Relaxed structures from a DFT study of the 180° domain wall on (11-20) in wurtzite Al0.583Mg0.208Ti0.208N

They can include metastable forms and reference structures, such as a clean host or a free molecule. Learned potentials proposed many of the starting structures, and made any amorphous part.

The alloy with the wall at one place (Al70Mg25N120Ti25), relaxed in r2SCAN+rVV10:
240
Lattice="10.0051 0 0 0 11.1132 0 -0.0061 2.7364 24.1327" pbc="T T T"
N 0.185 4.885 0.741
N 0.352 10.326 0.691
N 2.86 2.921 0.822
Al 9.735 2.983 0.841
Mg 2.377 4.816 0.848
N 5.354 5.029 0.834
N 2.852 8.583 0.849
Al 9.824 8.62 0.771
Mg 4.884 3.042 0.859
Al 7.22 4.834 0.869
Al 4.753 8.562 0.852
N 7.839 8.556 0.87
Al 2.262 10.415 0.867
Ti 7.261 10.445 0.861
N 7.777 3.104 0.987
N 5.333 10.366 0.968
Mg 9.837 0.323 2.323
N 0.408 2.201 2.343
N 5.406 7.607 2.33
N 0.328 7.674 2.304
N 7.736 0.313 2.437
Al 2.243 2.139 2.358
Al 4.741 5.766 2.416
N 7.848 5.795 2.443
Ti 9.823 5.768 2.353
Al 2.283 7.637 2.385
N 2.815 11.333 2.447
Al 4.718 0.307 2.489
Al 7.209 2.196 2.512
N 2.861 5.896 2.533
Ti 7.258 7.614 2.477
N 5.353 2.019 2.55
N 5.357 4.809 3.879
Al 4.749 3.031 3.995
Mg 9.807 3.03 4.044
N 2.831 3.056 4.022
Al 2.286 4.888 4.018
N 0.379 5.059 3.99
N 2.593 8.588 4.007
Mg 4.733 8.586 4.048
Ti 9.919 8.578 4.042
N 0.336 10.333 4.01
Al 2.229 10.469 3.994
N 7.742 3.047 4.103
Al 7.204 4.821 4.058
N 7.89 8.573 4.072
N 5.352 10.546 4.051
Ti 7.244 10.489 4.051
N 5.283 2.134 5.637
Al 7.194 2.147 5.622
Al 2.247 2.184 5.615
Mg 4.811 5.78 5.587
N 7.853 5.848 5.569
Al 9.772 5.785 5.621
N 5.391 7.669 5.631
N 2.838 11.383 5.566
Al 4.777 11.445 5.612
N 7.685 11.397 5.637
Mg 9.76 11.43 5.62
N 2.705 5.785 5.658
Ti 2.321 7.623 5.667
N 0.33 7.652 5.731
Al 7.192 7.65 5.712
N 0.432 2.147 5.751
N 0.285 4.831 7.109
N 7.863 2.983 7.222
N 2.852 3.074 7.241
Al 4.74 3.055 7.172
Al 9.786 3.052 7.174
N 5.471 4.737 7.212
Ti 7.305 4.882 7.237
Al 7.231 10.432 7.21
Ti 2.293 10.453 7.191
N 5.322 10.593 7.224
Al 2.171 4.883 7.258
N 2.735 8.602 7.281
Mg 4.843 8.564 7.293
N 7.837 8.617 7.257
Al 9.744 8.564 7.338
N 0.377 10.378 7.301
N 7.851 11.433 8.707
N 2.827 11.498 8.724
N 5.375 2.133 8.78
Al 7.297 2.124 8.774
Al 2.241 2.208 8.792
N 2.682 5.792 8.815
Mg 4.774 5.848 8.821
N 7.704 5.812 8.85
Mg 9.817 5.819 8.839
Ti 4.764 11.395 8.831
Ti 9.765 11.398 8.809
N 0.333 2.142 8.852
Al 2.221 7.616 8.915
Al 7.228 7.673 8.912
N 0.358 7.792 8.875
N 5.407 7.754 9.001
N 2.823 3.038 10.428
Ti 4.774 3.038 10.421
N 7.832 3.031 10.383
Al 9.775 3.087 10.429
N 0.352 4.759 10.434
Al 2.181 4.938 10.435
Al 7.255 4.918 10.442
Mg 2.326 10.389 10.439
Mg 7.27 10.369 10.424
N 0.203 10.469 10.416
N 5.372 4.716 10.475
N 2.862 8.455 10.453
N 7.899 8.46 10.469
Al 9.745 8.532 10.458
Al 4.732 8.566 10.474
N 5.148 10.504 10.476
Ti 7.339 2.142 12.039
Al 2.228 2.195 12.045
N 2.717 5.801 12.039
N 7.656 5.788 12.045
Mg 9.772 5.806 12.044
Al 2.225 7.613 11.99
Al 7.23 7.635 12.004
N 0.375 7.776 12.035
Ti 9.823 11.389 12.043
N 5.379 2.038 12.052
N 0.303 2.162 12.073
Mg 4.769 5.898 12.067
N 5.379 7.856 12.075
Al 4.688 11.351 12.092
N 2.788 11.529 12.107
N 7.921 11.493 12.057
N 2.878 3.094 13.58
Al 2.187 4.896 13.577
Al 7.25 4.91 13.601
N 7.871 8.503 13.595
N 2.807 8.578 13.592
Al 9.801 8.585 13.558
Al 4.777 8.653 13.59
N 0.371 10.382 13.551
Ti 4.82 3.083 13.663
N 7.738 3.07 13.676
Al 9.752 3.107 13.696
N 0.342 4.779 13.675
Mg 7.264 10.427 13.667
Ti 2.36 10.501 13.663
N 5.124 10.503 13.7
N 5.346 4.84 13.782
N 4.865 7.622 15.182
N 2.401 11.504 15.214
Al 2.871 2.172 15.292
N 4.848 2.154 15.329
N 9.768 2.235 15.339
Mg 0.372 5.818 15.342
N 2.514 5.785 15.268
N 7.375 5.82 15.293
Ti 2.92 7.611 15.28
Ti 7.951 7.706 15.288
N 9.862 7.796 15.31
Mg 0.307 11.427 15.332
Al 5.406 11.434 15.336
Al 7.917 2.098 15.365
Al 5.348 5.837 15.35
N 7.332 11.462 15.428
N 2.282 3.146 16.741
N 7.318 3.036 16.93
Al 0.422 3.079 16.857
Al 5.396 3.068 16.895
Al 2.927 4.889 16.894
N 4.87 4.884 16.907
Ti 7.888 4.889 16.912
N 2.298 8.461 16.894
Al 0.417 8.571 16.938
Mg 5.389 8.616 16.897
N 7.473 8.641 16.915
Mg 2.858 10.445 16.904
Al 7.923 10.466 16.888
N 4.902 10.586 16.902
N 9.747 4.859 17.045
N 9.831 10.375 17.022
N 4.911 2.096 18.377
Al 7.934 2.144 18.519
N 9.845 2.15 18.472
Mg 2.832 2.178 18.484
Al 0.424 5.81 18.544
N 2.308 5.797 18.48
Al 5.333 5.856 18.498
N 7.306 5.889 18.465
Al 2.928 7.606 18.473
N 4.759 7.57 18.455
N 9.853 7.638 18.523
Al 7.957 7.7 18.482
Ti 0.385 11.375 18.544
Ti 5.358 11.423 18.488
N 7.409 11.403 18.509
N 2.215 11.307 18.655
N 9.739 4.865 20.027
N 7.456 2.995 20.13
Al 0.422 3.076 20.108
Mg 5.344 3.058 20.113
N 2.25 3.205 20.103
Al 2.932 4.903 20.093
Ti 7.863 4.888 20.1
N 4.831 5.012 20.059
Al 0.42 8.534 20.116
Mg 5.335 8.546 20.082
N 2.337 8.562 20.056
N 7.447 8.584 20.089
Ti 7.881 10.403 20.099
N 4.793 10.536 20.136
Al 2.881 10.409 20.161
N 9.81 10.406 20.182
Al 5.368 5.825 21.644
N 7.295 5.905 21.603
N 2.458 5.794 21.739
Ti 2.889 7.631 21.737
Al 7.982 7.64 21.684
N 9.839 7.754 21.699
N 2.281 11.212 21.746
Al 5.356 11.343 21.72
N 7.322 11.355 21.697
Mg 2.821 13.195 21.66
Al 7.956 13.216 21.716
N 9.867 13.183 21.706
Mg 0.376 5.763 21.802
N 4.794 7.629 21.849
Al 0.443 11.368 21.753
N 4.886 13.101 21.761
N 4.925 4.785 23.124
N 2.309 8.659 23.239
N 7.217 2.826 23.296
Al 0.506 3.042 23.303
Ti 5.144 2.951 23.287
Al 2.924 4.838 23.346
Mg 7.767 4.833 23.34
N 7.359 8.541 23.271
Al 0.415 8.562 23.261
Al 5.372 8.58 23.336
Al 2.927 10.409 23.281
N 4.908 10.414 23.302
Ti 7.84 10.354 23.286
N 9.766 10.383 23.271
N 2.501 3.019 23.434
N 9.837 4.723 23.405
